Relaxed structures from a DFT study of a free-standing (11-20) film of 10 cation layers cut from wurtzite (P63mc) GaN; with 1 HF taken up on each face per 29 Å² cell

They can include metastable forms, forms that only their symmetry keeps from distorting, and reference structures, such as a clean host or a free molecule. Many lattices were held, and may come from another functional. Learned potentials proposed many of the starting structures, and made any amorphous part.

A film (2 F, 20 Ga, 2 H and 20 N atoms), relaxed in r2SCAN+rVV10:
44
Lattice="5.1883 0 0 0 5.516 0 0 0 31.1" pbc="T T F"
F 4.348 0.995 7.008
H 2.336 1.401 7.567
N 1.902 1.842 8.385
Ga 5.144 1.867 8.361
N 4.54 3.643 8.435
Ga 2.737 3.552 8.6
Ga 5.167 4.596 9.934
Ga 2.614 0.891 9.981
N 4.55 0.912 9.981
N 1.935 4.596 9.97
N 1.956 1.844 11.549
Ga 5.183 1.85 11.558
Ga 2.606 3.681 11.597
N 4.554 3.692 11.588
Ga 2.602 0.937 13.156
N 4.553 0.937 13.161
Ga 0.001 4.613 13.164
N 1.957 4.615 13.165
Ga 0.005 1.858 14.749
N 1.959 1.858 14.747
Ga 2.603 3.696 14.76
N 4.555 3.696 14.761
Ga 2.603 0.939 16.339
N 4.554 0.938 16.338
Ga 0.004 4.616 16.35
N 1.959 4.616 16.351
Ga 0 1.856 17.934
N 1.956 1.857 17.933
Ga 2.601 3.695 17.942
N 4.553 3.695 17.938
Ga 2.605 0.924 19.501
N 4.553 0.935 19.511
N 1.955 4.603 19.549
Ga 5.182 4.609 19.541
N 1.934 1.839 21.128
Ga 2.612 3.65 21.117
N 4.549 3.672 21.117
Ga 5.166 1.839 21.164
Ga 2.736 0.796 22.499
N 4.539 0.886 22.663
N 1.901 4.602 22.713
Ga 5.143 4.627 22.738
H 2.336 4.16 23.531
F 4.35 3.754 24.092

A film (2 F, 20 Ga, 2 H and 20 N atoms), relaxed in r2SCAN+rVV10:
44
Lattice="5.1883 0 0 0 5.516 0 0 0 31" pbc="T T F"
F 4.688 0.685 6.98
H 4.747 4.222 7.517
Ga 0.073 1.786 8.285
N 1.939 1.842 8.334
N 4.533 3.631 8.331
Ga 2.65 3.492 8.544
Ga 2.609 0.931 9.862
N 4.555 0.925 9.905
Ga 0.007 4.621 9.906
N 1.955 4.619 9.909
Ga 0.016 1.836 11.489
N 1.969 1.836 11.509
Ga 2.6 3.671 11.529
N 4.556 3.68 11.487
Ga 2.607 0.924 13.092
N 4.56 0.922 13.088
Ga 0.006 4.6 13.088
N 1.961 4.601 13.1
Ga 0.011 1.839 14.679
N 1.965 1.839 14.688
Ga 2.605 3.676 14.691
N 4.558 3.678 14.679
Ga 2.607 0.917 16.273
N 4.559 0.919 16.267
Ga 0.009 4.597 16.275
N 1.964 4.595 16.283
Ga 0.006 1.835 17.865
N 1.962 1.836 17.868
Ga 2.606 3.673 17.872
N 4.558 3.675 17.863
Ga 2.612 0.902 19.433
N 4.56 0.913 19.441
Ga 0.001 4.587 19.469
N 1.962 4.581 19.48
Ga 2.621 3.627 21.047
N 4.558 3.649 21.045
N 1.943 1.816 21.06
Ga 5.176 1.816 21.094
Ga 2.745 0.773 22.43
N 4.549 0.863 22.592
N 1.911 4.578 22.643
Ga 5.153 4.603 22.666
H 2.344 4.136 23.461
F 4.361 3.729 24.02

A film (2 F, 20 Ga, 2 H and 20 N atoms), relaxed in r2SCAN+rVV10:
44
Lattice="5.1883 0 0 0 5.516 0 0 0 31" pbc="T T F"
F 2.089 4.825 6.998
H 2.151 1.296 7.537
Ga 2.668 3.732 8.306
N 1.939 1.886 8.352
N 4.534 3.676 8.356
Ga 0.056 2.026 8.566
Ga 2.601 0.896 9.926
N 4.549 0.898 9.929
Ga 0.016 4.587 9.883
N 1.961 4.593 9.927
Ga 0.007 1.846 11.548
N 1.962 1.838 11.507
Ga 2.612 3.681 11.511
N 4.565 3.681 11.53
Ga 2.601 0.917 13.108
N 4.555 0.915 13.116
Ga 0.013 4.593 13.112
N 1.966 4.595 13.113
Ga 0.009 1.841 14.707
N 1.963 1.838 14.701
Ga 2.604 3.677 14.705
N 4.557 3.677 14.708
Ga 2.602 0.92 16.297
N 4.555 0.919 16.293
Ga 0.007 4.599 16.295
N 1.96 4.596 16.3
Ga 0.006 1.835 17.889
N 1.959 1.837 17.888
Ga 2.594 3.675 17.893
N 4.549 3.674 17.885
Ga 2.601 0.923 19.49
N 4.555 0.924 19.472
N 1.953 4.595 19.494
Ga 5.186 4.605 19.454
Ga 0.003 1.829 21.118
N 1.949 1.834 21.074
Ga 2.59 3.654 21.075
N 4.538 3.656 21.073
Ga 0.044 4.784 22.437
N 4.522 0.918 22.646
N 1.927 4.643 22.65
Ga 2.656 0.973 22.695
H 2.14 4.053 23.464
F 2.079 2.068 24.002
